Relaxed structures from a DFT study of these cases:
- (benzene)(1,3-cyclohexadiene)ruthenium adsorbed on a full inhibitor layer of bis(dimethylamino)dimethylsilane (bound by SiMe2(NMe2)2 + H* → SiC4H12N* + C2H7N; 2.1 per nm²) on amorphous SiO2 with 4.1 OH per nm²
- the reaction O-H* + Ru(C6H6)(chd) → O-Ru(C6H6)(chd·H)* (Ru(C6H6)(chd) = (benzene)(1,3-cyclohexadiene)ruthenium) at a full inhibitor layer of bis(dimethylamino)dimethylsilane (bound by SiMe2(NMe2)2 + H* → SiC4H12N* + C2H7N; 2.1 per nm²) on amorphous SiO2 with 4.1 OH per nm²
- the reaction [C4H12NSi]* + Ru(C6H6)(chd) → [C4H12NSi]Ru(C6H6)* + chd (Ru(C6H6)(chd) = (benzene)(1,3-cyclohexadiene)ruthenium) at a full inhibitor layer of bis(dimethylamino)dimethylsilane (bound by SiMe2(NMe2)2 + H* → SiC4H12N* + C2H7N; 2.1 per nm²) on amorphous SiO2 with 4.1 OH per nm²
- the reaction Ru(C6H6)(chd) → Ru(C6H6)* + chd (Ru(C6H6)(chd) = (benzene)(1,3-cyclohexadiene)ruthenium) at a full inhibitor layer of bis(dimethylamino)dimethylsilane (bound by SiMe2(NMe2)2 + H* → SiC4H12N* + C2H7N; 2.1 per nm²) on amorphous SiO2 with 4.1 OH per nm²
- (benzene)(1,3-cyclohexadiene)ruthenium adsorbed on a full inhibitor layer of bis(dimethylamino)dimethylsilane (bound by SiMe2(NMe2)2 + H* → SiC4H12N* + C2H7N; 2.1 per nm²), less one molecule per cell, on amorphous SiO2 with 4.1 OH per nm²
- the reaction O-H* + Ru(C6H6)(chd) → O-Ru(C6H6)(chd·H)* (Ru(C6H6)(chd) = (benzene)(1,3-cyclohexadiene)ruthenium) at a full inhibitor layer of bis(dimethylamino)dimethylsilane (bound by SiMe2(NMe2)2 + H* → SiC4H12N* + C2H7N; 2.1 per nm²), less one molecule per cell, on amorphous SiO2 with 4.1 OH per nm²
- the reaction [C4H12NSi]* + Ru(C6H6)(chd) → [C4H12NSi]Ru(C6H6)* + chd (Ru(C6H6)(chd) = (benzene)(1,3-cyclohexadiene)ruthenium) at a full inhibitor layer of bis(dimethylamino)dimethylsilane (bound by SiMe2(NMe2)2 + H* → SiC4H12N* + C2H7N; 2.1 per nm²), less one molecule per cell, on amorphous SiO2 with 4.1 OH per nm²
- the reaction Ru(C6H6)(chd) → Ru(C6H6)* + chd (Ru(C6H6)(chd) = (benzene)(1,3-cyclohexadiene)ruthenium) at a full inhibitor layer of bis(dimethylamino)dimethylsilane (bound by SiMe2(NMe2)2 + H* → SiC4H12N* + C2H7N; 2.1 per nm²), less one molecule per cell, on amorphous SiO2 with 4.1 OH per nm²

They can include metastable forms and reference structures, such as a clean host or a free molecule. Learned potentials proposed many of the starting structures, and made any amorphous part.

A slab (C24H59N3O60RuSi32), relaxed in r2SCAN+rVV10 with the first 34 atoms held:
179
Lattice="12.0481 0 0 -0.1842 12.0409 0 0 0 30" pbc="T T F"
H 6.495 8.504 6
H 1.397 2.37 6.221
H 5.891 4.253 6.189
H 11.44 11.547 6.236
O 0.269 11.591 6.618
O 0.771 2.226 6.933
O 8.161 3.645 7.092
H 10.633 4.226 7.212
Si 6.606 3.958 7.436
Si 6.571 8.685 7.449
Si 0.771 0.764 7.654
O 7.192 10.182 7.744
H 2.94 4.14 7.884
Si 9.444 3.98 8.027
O 5.941 2.668 8.148
O 7.549 7.546 8.092
O 5.076 8.57 8.086
O 2.237 0.405 8.21
O 6.488 5.182 8.481
O 9.145 0.083 8.704
O 11.695 0.874 8.784
O 9.067 5.368 8.81
O 3.884 10.753 8.875
O 9.703 2.679 8.951
Si 7.654 6.183 8.968
Si 7.948 10.878 9.001
Si 3.326 0.06 9.346
Si 10.2 1.178 9.301
Si 4.285 9.267 9.312
O 8.806 9.659 9.647
O 2.968 8.441 9.835
O 6.863 11.426 10.101
O 5.329 9.28 10.562
O 2.308 11.819 10.685
Si 3.008 4.296 9.335
O 3.003 5.892 9.472
O 4.471 1.163 9.661
Si 5.363 2.515 9.664
O 4.379 3.744 9.991
O 1.799 3.604 10.169
O 7.311 6.465 10.516
Si 2.846 7.025 10.58
O 6.543 2.621 10.781
O 10.354 1.1 10.904
Si 9.195 9.479 11.213
O 1.41 6.804 11.301
O 10.674 10.036 11.455
O 11.738 3.256 11.591
O 4.139 7.034 11.576
Si 1.303 3.319 11.689
O 9.024 7.968 11.732
Si 7.1 11.487 11.705
O 9.049 3.161 11.802
Si 4.987 8.392 11.915
O 7.977 0.85 12.016
Si 10.459 2.342 11.954
Si 7.612 2.42 11.985
Si 7.692 7.067 11.958
Si 2.013 0.303 12.134
O 8.151 10.336 12.11
O 1.996 1.937 12.229
O 0.315 11.861 12.34
O 6.419 7.937 12.522
O 1.683 4.589 12.661
O 5.859 11.344 12.735
Si 1.145 6.131 12.761
Si 11.433 10.623 12.753
O 4.009 9.249 12.869
O 8.034 5.912 13.011
H 5.097 5.551 13.245
O 0.311 9.389 13.236
O 11.674 6.167 13.332
O 2.751 11.612 13.253
O 10.736 1.789 13.441
O 7.045 2.72 13.47
O 1.911 7.177 13.762
O 10.351 11.209 13.828
Si 3.364 10.274 13.947
H 5.146 3.951 13.97
C 4.848 4.984 14.143
H 3.761 5.017 14.244
Si 1.126 8.512 14.327
H 7.887 10.213 14.339
Si 5.929 11.303 14.389
Si 10.255 0.656 14.482
Si 8.504 5.758 14.56
O 8.691 0.948 14.766
Si 7.342 1.852 14.837
O 9.175 4.312 14.798
Si 11.256 6.56 14.883
O 9.666 6.86 14.885
O 2.284 9.492 14.872
O 7.117 10.336 14.904
O 4.542 10.706 14.95
O 6.15 0.766 14.965
O -0.001 7.936 15.334
H 8.719 3.792 15.489
O 7.235 6.024 15.516
Si 5.624 5.719 15.65
H 5.171 8.127 15.568
H 1.598 0.857 15.838
O 11.053 0.735 15.876
O 11.737 5.407 15.873
H 3.716 7.241 16.028
H 10.26 9.646 15.985
O 7.399 2.817 16.112
H 3.973 3.321 16.116
C 4.798 7.29 16.164
H 2.68 11.757 16.327
H 6.618 3.435 16.426
C 1.946 0.216 16.649
H 1.561 3.397 16.816
N 5.539 4.49 16.924
C 10.049 10.2 16.899
H 9.001 10.514 16.879
C 4.227 3.84 17.041
N 0.753 11.267 16.987
H -0.002 2.669 17.084
Si 11.136 11.694 17.106
H 5.005 7.521 17.209
H 3.436 4.565 17.269
H 5.392 1.045 17.436
H 6.864 9.637 17.363
H 2.213 0.86 17.503
C 0.697 3.405 17.483
Si -0.04 5.101 17.482
H 2.063 9.708 17.511
H 2.079 6.348 17.557
H 8.748 4.35 17.676
H 10.163 9.504 17.734
H 4.249 3.106 17.849
H 4.402 9.688 17.784
H 10.028 3.168 17.944
C 1.253 10.304 17.949
H 0.746 7.408 17.954
H 7.846 1.195 18.111
H 6.883 5.573 18.144
C 1.136 6.401 18.108
H 9.224 6.774 18.087
C 5.994 4.949 18.246
C 9.585 4.086 18.332
H 0.462 9.614 18.25
N 10.568 5.152 18.41
C 6.49 9.68 18.379
C 5.687 1.141 18.476
H 1.028 3.083 18.472
C 5.091 9.682 18.619
C 10.894 0.448 18.735
H 9.834 0.703 18.798
H 5.218 5.534 18.756
C 9.964 6.407 18.818
C 7.059 1.212 18.856
H 11.474 1.348 18.942
H 6.244 4.086 18.87
H 10.723 7.179 18.946
H 1.644 10.788 18.859
H 1.358 6.272 19.169
H 3.752 0.805 19.346
H 9.167 3.864 19.323
H 8.458 9.716 19.299
C 7.391 9.704 19.476
H 10.914 11.775 19.54
C 4.784 1.053 19.588
Ru 6.003 11.461 19.598
H 9.446 6.286 19.777
C 4.606 9.794 19.941
H 3.54 9.882 20.111
C 7.273 1.166 20.273
H 4.578 2.976 20.542
H 8.303 1.021 20.598
C 4.958 1.972 20.781
C 6.894 9.815 20.796
C 5.5 9.859 21.046
C 6.434 2.029 21.195
H 6.806 3.065 21.18
H 4.342 1.605 21.606
H 7.588 9.916 21.621
H 5.123 9.958 22.055
H 6.557 1.678 22.222

A slab (C24H59N3O60RuSi32), relaxed in r2SCAN+rVV10 with the first 34 atoms held:
179
Lattice="12.0481 0 0 -0.1842 12.0409 0 0 0 30" pbc="T T F"
H 6.495 8.504 6
H 1.397 2.37 6.221
H 5.891 4.253 6.189
H 11.44 11.547 6.236
O 0.269 11.591 6.618
O 0.771 2.226 6.933
O 8.161 3.645 7.092
H 10.633 4.226 7.212
Si 6.606 3.958 7.436
Si 6.571 8.685 7.449
Si 0.771 0.764 7.654
O 7.192 10.182 7.744
H 2.94 4.14 7.884
Si 9.444 3.98 8.027
O 5.941 2.668 8.148
O 7.549 7.546 8.092
O 5.076 8.57 8.086
O 2.237 0.405 8.21
O 6.488 5.182 8.481
O 9.145 0.083 8.704
O 11.695 0.874 8.784
O 9.067 5.368 8.81
O 3.884 10.753 8.875
O 9.703 2.679 8.951
Si 7.654 6.183 8.968
Si 7.948 10.878 9.001
Si 3.326 0.06 9.346
Si 10.2 1.178 9.301
Si 4.285 9.267 9.312
O 8.806 9.659 9.647
O 2.968 8.441 9.835
O 6.863 11.426 10.101
O 5.329 9.28 10.562
O 2.308 11.819 10.685
Si 3.007 4.293 9.333
O 3.012 5.89 9.462
O 4.472 1.163 9.66
Si 5.364 2.515 9.668
O 4.376 3.742 9.99
O 1.795 3.604 10.167
O 7.3 6.468 10.513
Si 2.856 7.021 10.571
O 6.53 2.628 10.802
O 10.342 1.089 10.905
Si 9.184 9.47 11.216
O 1.416 6.801 11.284
O 10.676 9.992 11.458
O 11.726 3.251 11.583
O 4.141 7.031 11.575
Si 1.291 3.312 11.683
O 8.999 7.963 11.748
Si 7.092 11.496 11.704
O 9.043 3.155 11.787
Si 4.979 8.396 11.915
Si 10.448 2.336 11.951
Si 7.599 2.439 12.013
Si 7.667 7.061 11.962
Si 1.996 0.292 12.131
O 7.945 0.863 12.051
O 8.154 10.351 12.105
O 1.972 1.927 12.227
O 0.301 11.836 12.322
O 6.406 7.94 12.53
O 1.671 4.582 12.657
Si 1.148 6.129 12.738
O 5.832 11.334 12.704
Si 11.424 10.6 12.752
O 3.992 9.246 12.867
O 7.981 5.89 13.007
O 11.664 6.191 13.279
O 0.296 9.377 13.274
O 2.718 11.599 13.26
O 10.742 1.78 13.438
O 7.074 2.788 13.507
H 4.86 5.77 13.579
O 1.911 7.161 13.754
O 10.329 11.194 13.807
Si 3.358 10.272 13.95
H 5.018 4.111 14.142
Si 1.133 8.491 14.339
H 7.882 10.259 14.313
C 4.727 5.119 14.445
Si 5.918 11.343 14.358
Si 10.254 0.638 14.472
O 9.277 4.226 14.537
Si 8.533 5.67 14.515
H 3.659 5.115 14.676
O 8.704 0.953 14.776
Si 11.251 6.54 14.835
O 6.162 0.81 14.9
Si 7.375 1.894 14.867
O 9.659 6.802 14.886
O 2.296 9.465 14.882
O 7.106 10.371 14.873
O 4.537 10.737 14.931
H 9.985 4.119 15.182
O 0.014 7.875 15.346
O 7.322 5.83 15.551
H 5.471 8.159 15.71
O 11.679 5.297 15.764
O 11.078 0.681 15.854
Si 5.713 5.728 15.885
H 1.668 0.74 16.045
H 10.196 9.607 15.957
O 7.434 2.729 16.22
H 4.129 3.302 16.296
H 1.654 3.266 16.51
H 6.764 3.422 16.51
C 5.204 7.415 16.467
H 2.659 11.537 16.506
H 4.128 7.49 16.643
C 1.937 0.022 16.82
H 8.911 10.466 16.819
H 0.087 2.565 16.854
C 9.96 10.161 16.866
H 2.303 6.107 17.027
N 0.674 11.109 17.025
N 5.636 4.506 17.142
H 6.072 10.248 17.076
Si 11.079 11.628 17.094
C 0.826 3.277 17.224
C 4.492 3.607 17.277
Si 0.158 4.995 17.324
H 7.75 0.175 17.394
H 5.719 7.695 17.391
H 1.925 9.494 17.491
H 9.004 4.564 17.564
H 2.192 0.579 17.736
H 1.153 7.249 17.704
H 10.041 9.462 17.703
H 4.796 2.702 17.815
H 10.124 3.225 17.841
H 3.665 4.069 17.831
C 1.491 6.215 17.751
C 1.077 10.041 17.92
C 5.884 10.94 17.886
H 0.259 9.333 18.066
C 6.747 12.039 18.08
H 1.205 2.919 18.182
C 9.779 4.179 18.243
H 9.705 6.876 18.191
H 7.001 5.582 18.339
N 10.883 5.113 18.406
C 6.157 4.898 18.451
H 4.129 9.866 18.601
C 10.845 0.465 18.685
H 1.901 6.027 18.746
H 9.778 0.694 18.757
H 11.405 1.394 18.805
H 7.78 8.421 18.782
C 4.787 10.709 18.765
C 10.418 6.404 18.887
H 1.39 10.413 18.911
H 6.505 4.016 18.998
H 11.254 7.089 19.035
H 5.39 5.396 19.059
C 6.766 0.826 19.216
H 9.3 3.979 19.21
H 7.455 1.644 19.394
H 10.907 11.865 19.537
H 9.429 10.055 19.743
C 7.591 8.801 19.786
H 9.907 6.291 19.85
Ru 6.677 10.752 19.929
C 4.604 11.56 19.872
C 5.692 0.59 20.111
H 6.028 7.423 20.239
C 8.533 9.763 20.276
H 3.81 11.361 20.581
C 6.922 7.821 20.727
H 7.578 6.957 20.916
H 5.578 1.2 20.997
C 8.119 10.435 21.462
H 8.688 11.259 21.88
C 6.541 8.519 22.039
C 6.844 10.003 21.951
H 5.479 8.38 22.254
H 6.402 10.607 22.74
H 7.085 8.079 22.886

A slab (C24H59N3O60RuSi32), relaxed in r2SCAN+rVV10 with the first 34 atoms held:
179
Lattice="12.0481 0 0 -0.1842 12.0409 0 0 0 30" pbc="T T F"
H 6.495 8.504 6
H 1.397 2.37 6.221
H 5.891 4.253 6.189
H 11.44 11.547 6.236
O 0.269 11.591 6.618
O 0.771 2.226 6.933
O 8.161 3.645 7.092
H 10.633 4.226 7.212
Si 6.606 3.958 7.436
Si 6.571 8.685 7.449
Si 0.771 0.764 7.654
O 7.192 10.182 7.744
H 2.94 4.14 7.884
Si 9.444 3.98 8.027
O 5.941 2.668 8.148
O 7.549 7.546 8.092
O 5.076 8.57 8.086
O 2.237 0.405 8.21
O 6.488 5.182 8.481
O 9.145 0.083 8.704
O 11.695 0.874 8.784
O 9.067 5.368 8.81
O 3.884 10.753 8.875
O 9.703 2.679 8.951
Si 7.654 6.183 8.968
Si 7.948 10.878 9.001
Si 3.326 0.06 9.346
Si 10.2 1.178 9.301
Si 4.285 9.267 9.312
O 8.806 9.659 9.647
O 2.968 8.441 9.835
O 6.863 11.426 10.101
O 5.329 9.28 10.562
O 2.308 11.819 10.685
Si 3.008 4.294 9.334
O 3.014 5.891 9.463
O 4.473 1.162 9.659
Si 5.366 2.514 9.67
O 4.377 3.742 9.991
O 1.796 3.607 10.167
O 7.297 6.469 10.513
Si 2.857 7.022 10.572
O 6.526 2.624 10.811
O 10.343 1.089 10.904
Si 9.181 9.467 11.217
O 1.42 6.802 11.286
O 10.673 9.987 11.456
O 11.722 3.255 11.577
O 4.141 7.033 11.577
Si 1.287 3.313 11.682
Si 7.088 11.496 11.704
O 9.039 3.154 11.79
O 8.996 7.96 11.751
Si 10.448 2.337 11.947
Si 4.978 8.399 11.917
O 7.954 0.858 12.045
Si 7.599 2.432 12.02
Si 7.662 7.057 11.963
Si 1.994 0.293 12.129
O 8.145 10.345 12.106
O 1.968 1.927 12.226
O 0.298 11.834 12.311
O 6.404 7.942 12.532
O 1.665 4.581 12.659
Si 1.147 6.13 12.738
Si 11.433 10.591 12.744
O 5.826 11.35 12.704
O 3.992 9.25 12.87
O 7.971 5.883 13.007
O 0.323 9.371 13.246
O 11.661 6.199 13.269
O 2.711 11.6 13.263
O 10.75 1.772 13.427
O 7.08 2.763 13.521
H 4.851 5.828 13.648
O 1.911 7.155 13.762
O 10.349 11.176 13.813
Si 3.353 10.275 13.954
H 5.031 4.152 14.152
H 7.83 10.182 14.214
Si 1.134 8.49 14.333
Si 5.918 11.333 14.36
Si 10.275 0.626 14.461
O 9.302 4.228 14.513
C 4.73 5.146 14.492
Si 8.537 5.661 14.51
H 3.663 5.12 14.725
O 8.723 0.926 14.767
Si 11.244 6.549 14.824
O 7.103 10.336 14.828
O 6.186 0.787 14.936
Si 7.4 1.868 14.878
O 9.653 6.807 14.875
O 2.292 9.465 14.888
O 4.532 10.741 14.936
H 9.954 4.095 15.21
O -0.003 7.893 15.33
O 7.34 5.798 15.562
O 11.113 0.695 15.832
O 11.68 5.315 15.759
H 5.462 8.142 15.755
Si 5.739 5.714 15.935
H 1.673 0.677 16.204
O 7.491 2.71 16.228
H 1.648 3.2 16.214
H 4.143 3.295 16.31
H 10.205 9.504 16.262
H 6.818 3.399 16.509
C 5.29 7.407 16.548
H 8.868 10.627 16.494
H 2.478 6.045 16.642
H 2.591 11.401 16.64
H 0.115 2.579 16.79
H 4.245 7.481 16.855
C 9.812 10.28 16.922
C 0.934 3.253 17.041
C 1.705 11.959 16.957
H 6.355 10.259 17.073
N 0.575 11.057 17.1
Si 11.017 11.683 17.118
N 5.669 4.47 17.166
Si 0.36 4.998 17.229
C 4.547 3.543 17.292
H 5.915 7.7 17.397
C 1.781 6.166 17.477
H 1.466 7.209 17.493
H 1.757 9.399 17.573
H 4.888 2.61 17.757
H 10.141 3.521 17.779
H 9.246 5.05 17.763
H 7.973 0.059 17.938
H 2.153 0.43 17.898
H 1.427 2.878 17.939
H 3.738 3.955 17.909
H 9.567 9.824 17.885
C 6.008 10.881 17.887
H 0.046 9.232 17.995
C 0.883 9.934 17.964
H 4.15 9.792 18.155
C 9.992 4.46 18.318
H 7.062 5.508 18.359
H 2.325 5.954 18.401
C 6.821 11.914 18.383
H 9.841 1.15 18.548
C 6.244 4.795 18.47
N 11.247 5.177 18.477
C 4.754 10.618 18.509
C 10.804 0.64 18.644
H 10.405 7.13 18.642
H 11.561 1.4 18.848
H 6.645 3.889 18.939
H 8.056 7.856 18.963
H 1.117 10.236 18.999
H 5.498 5.23 19.149
C 11.068 6.433 19.183
H 9.561 4.212 19.295
H -0.021 6.927 19.343
C 6.587 0.632 19.51
H 10.556 12.026 19.518
C 4.304 11.413 19.589
H 5.718 7.777 19.843
H 7.249 1.382 19.927
H 9.669 9.208 19.92
C 7.907 7.933 20.046
C 5.323 0.392 20.105
Ru 6.309 10.529 20.063
H 3.348 11.203 20.053
H 10.615 6.254 20.164
C 6.488 8.392 20.307
H 8.068 6.922 20.451
C 8.902 8.931 20.649
H 5.007 0.973 20.963
C 8.168 10.176 21.119
H 8.802 11.039 21.314
H 9.438 8.48 21.496
C 6.126 9.012 21.548
C 7.04 10.013 21.989
H 5.183 8.835 22.055
H 6.836 10.633 22.855

A slab (C12H45N3O60Si32), relaxed in r2SCAN+rVV10 with the first 34 atoms held:
152
Lattice="12.0481 0 0 -0.1842 12.0409 0 0 0 27.5" pbc="T T F"
H 6.495 8.504 6
H 1.397 2.37 6.221
H 5.891 4.253 6.189
H 11.44 11.547 6.235
O 0.269 11.591 6.618
O 0.771 2.226 6.933
O 8.161 3.645 7.092
H 10.633 4.226 7.212
Si 6.606 3.958 7.436
Si 6.571 8.685 7.449
Si 0.771 0.764 7.654
O 7.192 10.182 7.743
H 2.94 4.14 7.884
Si 9.444 3.98 8.027
O 5.941 2.668 8.148
O 7.549 7.546 8.092
O 5.076 8.57 8.086
O 2.237 0.405 8.21
O 6.488 5.182 8.481
O 9.145 0.083 8.704
O 11.695 0.874 8.784
O 9.067 5.368 8.81
O 3.884 10.753 8.875
O 9.703 2.679 8.951
Si 7.654 6.183 8.968
Si 7.948 10.878 9
Si 3.326 0.06 9.347
Si 10.2 1.178 9.301
Si 4.285 9.267 9.312
O 8.806 9.659 9.647
O 2.968 8.441 9.835
O 6.863 11.426 10.101
O 5.329 9.28 10.562
O 2.308 11.819 10.685
Si 3.01 4.292 9.333
O 3.021 5.889 9.461
O 4.473 1.161 9.66
Si 5.367 2.513 9.669
O 4.378 3.74 9.992
O 1.797 3.608 10.169
O 7.295 6.473 10.51
Si 2.861 7.021 10.569
O 6.528 2.622 10.809
O 10.342 1.087 10.904
Si 9.185 9.469 11.215
O 1.421 6.8 11.278
O 10.675 9.994 11.455
O 11.723 3.251 11.578
O 4.141 7.033 11.578
Si 1.288 3.313 11.683
O 9.002 7.96 11.745
Si 7.091 11.49 11.707
O 9.04 3.15 11.791
Si 10.448 2.334 11.949
Si 4.981 8.398 11.917
O 7.951 0.855 12.049
Si 7.598 2.429 12.019
Si 7.667 7.061 11.957
Si 1.997 0.293 12.13
O 8.152 10.345 12.105
O 1.971 1.928 12.229
O 0.301 11.837 12.321
O 6.408 7.94 12.531
O 1.66 4.583 12.66
Si 1.144 6.132 12.73
Si 11.429 10.597 12.747
O 5.838 11.333 12.718
O 3.996 9.247 12.874
O 7.98 5.882 12.992
O 11.655 6.211 13.253
O 0.31 9.374 13.252
O 2.721 11.601 13.259
O 10.75 1.773 13.432
O 7.076 2.765 13.518
H 4.863 5.734 13.549
O 1.906 7.156 13.757
O 10.342 11.181 13.814
Si 3.359 10.275 13.954
H 5.019 4.083 14.138
Si 1.132 8.493 14.33
H 7.875 10.224 14.319
C 4.728 5.096 14.424
Si 5.925 11.323 14.376
Si 10.269 0.631 14.468
O 9.286 4.223 14.517
Si 8.536 5.662 14.497
H 3.659 5.097 14.651
O 8.72 0.942 14.779
Si 11.245 6.553 14.81
O 6.182 0.785 14.933
Si 7.388 1.874 14.879
O 9.652 6.803 14.874
O 2.289 9.469 14.881
O 7.1 10.335 14.88
O 4.532 10.738 14.943
H 10.004 4.123 15.152
O 0 7.888 15.331
O 7.327 5.816 15.533
H 5.404 8.146 15.574
O 11.683 5.303 15.723
O 11.107 0.687 15.84
Si 5.715 5.732 15.852
H 1.72 0.681 16.198
O 7.444 2.722 16.226
H 1.676 3.279 16.172
H 10.135 9.551 16.217
H 4.092 3.35 16.328
C 5.219 7.437 16.386
H 6.775 3.422 16.485
H 2.628 11.404 16.644
H 0.185 2.531 16.702
H 4.164 7.507 16.66
H 8.845 10.642 16.735
H 2.37 6.113 16.898
C 0.953 3.249 16.993
C 9.844 10.273 16.982
C 1.741 11.963 16.953
N 5.643 4.529 17.125
N 0.61 11.059 17.084
Si 11.049 11.679 17.125
Si 0.262 4.943 17.229
H 5.817 7.775 17.236
C 4.49 3.652 17.296
H 9.114 4.688 17.524
H 1.816 9.416 17.549
H 10.146 3.254 17.558
C 1.583 6.174 17.655
H 1.217 7.2 17.659
H 4.792 2.744 17.827
H 2.174 0.435 17.897
H 1.461 2.871 17.881
H 3.686 4.129 17.87
H 0.102 9.212 17.937
H 9.76 9.74 17.933
C 0.926 9.927 17.934
C 9.874 4.154 18.112
H 7.067 5.578 18.265
C 6.228 4.897 18.413
N 11.041 4.981 18.382
H 9.97 6.817 18.505
H 9.822 0.99 18.642
H 2.035 5.963 18.626
C 10.851 0.622 18.662
H 11.512 1.481 18.789
H 6.604 4.006 18.924
H 9.402 3.831 19.047
H 1.14 10.216 18.977
H 5.495 5.386 19.068
C 10.68 6.2 19.08
H 11.563 6.803 19.291
H 10.773 12.029 19.546
H 10.204 5.96 20.038

A slab (C12H45N3O60Si32), relaxed in r2SCAN+rVV10 with the first 34 atoms held:
152
Lattice="12.0481 0 0 -0.1842 12.0409 0 0 0 27.5" pbc="T T F"
H 6.495 8.504 6
H 1.397 2.37 6.221
H 5.891 4.253 6.189
H 11.44 11.547 6.235
O 0.269 11.591 6.618
O 0.771 2.226 6.933
O 8.161 3.645 7.092
H 10.633 4.226 7.212
Si 6.606 3.958 7.436
Si 6.571 8.685 7.449
Si 0.771 0.764 7.654
O 7.192 10.182 7.743
H 2.94 4.14 7.884
Si 9.444 3.98 8.027
O 5.941 2.668 8.148
O 7.549 7.546 8.092
O 5.076 8.57 8.086
O 2.237 0.405 8.21
O 6.488 5.182 8.481
O 9.145 0.083 8.704
O 11.695 0.874 8.784
O 9.067 5.368 8.81
O 3.884 10.753 8.875
O 9.703 2.679 8.951
Si 7.654 6.183 8.968
Si 7.948 10.878 9
Si 3.326 0.06 9.347
Si 10.2 1.178 9.301
Si 4.285 9.267 9.312
O 8.806 9.659 9.647
O 2.968 8.441 9.835
O 6.863 11.426 10.101
O 5.329 9.28 10.562
O 2.308 11.819 10.685
Si 3.013 4.303 9.333
O 2.989 5.897 9.487
O 4.473 1.167 9.663
Si 5.364 2.519 9.664
O 4.386 3.753 9.988
O 1.805 3.594 10.149
O 7.317 6.466 10.52
Si 2.834 7.03 10.599
O 6.56 2.644 10.772
O 10.351 1.084 10.9
Si 9.196 9.492 11.221
O 1.403 6.794 11.337
O 10.666 10.052 11.504
O 11.759 3.255 11.568
O 4.129 7.04 11.592
Si 1.33 3.313 11.674
O 9.015 7.979 11.737
Si 7.096 11.498 11.704
O 9.082 3.165 11.842
Si 10.5 2.32 11.932
Si 4.968 8.407 11.92
O 7.972 0.868 12.009
Si 7.611 2.432 11.987
Si 7.668 7.099 11.959
Si 2.024 0.296 12.141
O 8.159 10.361 12.11
O 2.009 1.93 12.205
O 0.325 11.854 12.348
O 6.41 7.979 12.512
O 1.737 4.571 12.647
O 5.856 11.362 12.727
Si 1.19 6.104 12.806
Si 11.44 10.632 12.801
O 3.993 9.265 12.87
O 7.957 5.969 13.052
O 0.308 9.384 13.269
O 2.776 11.622 13.251
O 10.771 1.798 13.421
O 7.075 2.784 13.47
O 11.751 6.043 13.471
H 9.337 3.914 13.582
H 4.874 5.441 13.839
O 1.951 7.185 13.769
O 10.401 11.243 13.912
Si 3.384 10.295 13.965
Si 1.156 8.507 14.339
H 7.982 10.364 14.371
Si 5.96 11.333 14.384
Si 10.289 0.712 14.522
O 9.322 4.266 14.483
Si 8.556 5.702 14.536
O 8.719 1.008 14.747
H 2.414 2.608 14.713
Si 7.366 1.907 14.842
H 4.93 3.948 14.773
C 4.722 5.018 14.836
O 6.189 0.803 14.935
O 9.683 6.82 14.916
O 2.294 9.512 14.887
O 7.168 10.389 14.882
O 4.579 10.724 14.943
H 0.676 2.706 15.041
Si 11.278 6.528 14.98
H 5.786 8.116 15.034
H 3.665 5.145 15.088
O 0.041 7.909 15.348
C 1.648 2.485 15.485
O 7.407 5.645 15.649
O 11.049 0.922 15.904
H 3.785 1.039 15.886
N 1.689 1.125 16.007
C 5.534 7.727 16.022
H 7.535 3.736 16.119
O 11.648 5.466 16.129
Si 5.793 5.896 16.071
O 7.249 2.813 16.155
H 4.489 7.976 16.226
H 11.826 10.227 16.198
H 1.843 3.241 16.262
C 2.987 0.849 16.609
H 9.855 3.766 16.737
H 6.155 8.276 16.731
Si 0.299 0.543 16.853
H 2.879 11.846 16.915
H 4.487 3.55 17.051
C 0.155 10.744 17.081
H 1.148 10.351 17.304
H 3.185 1.483 17.49
N 5.53 5.276 17.639
H 2.157 6.107 17.68
C 9.686 3.803 17.811
Si 11.776 5.653 17.778
H 10.204 7.583 17.819
C 4.944 3.984 17.94
H 11.544 10.475 17.91
H 8.744 4.34 18.008
H 11.871 8.131 18.005
H 1.846 4.428 18.136
H 9.549 2.772 18.156
H 5.694 3.272 18.307
C 1.508 5.456 18.275
C 11.169 7.343 18.277
H -0.01 2.445 18.416
C 0.077 1.359 18.502
N 10.818 4.412 18.477
H 6.564 6.863 18.554
H 4.167 4.09 18.707
C 6.103 5.908 18.81
H 11.233 0.987 19.013
H 0.937 1.131 19.139
H 6.876 5.277 19.272
H 1.664 5.719 19.324
H 11.032 7.374 19.362
H 5.334 6.097 19.57
C 10.709 4.369 19.921
H 10.659 3.331 20.271
H 9.81 4.888 20.287
H 11.579 4.833 20.392
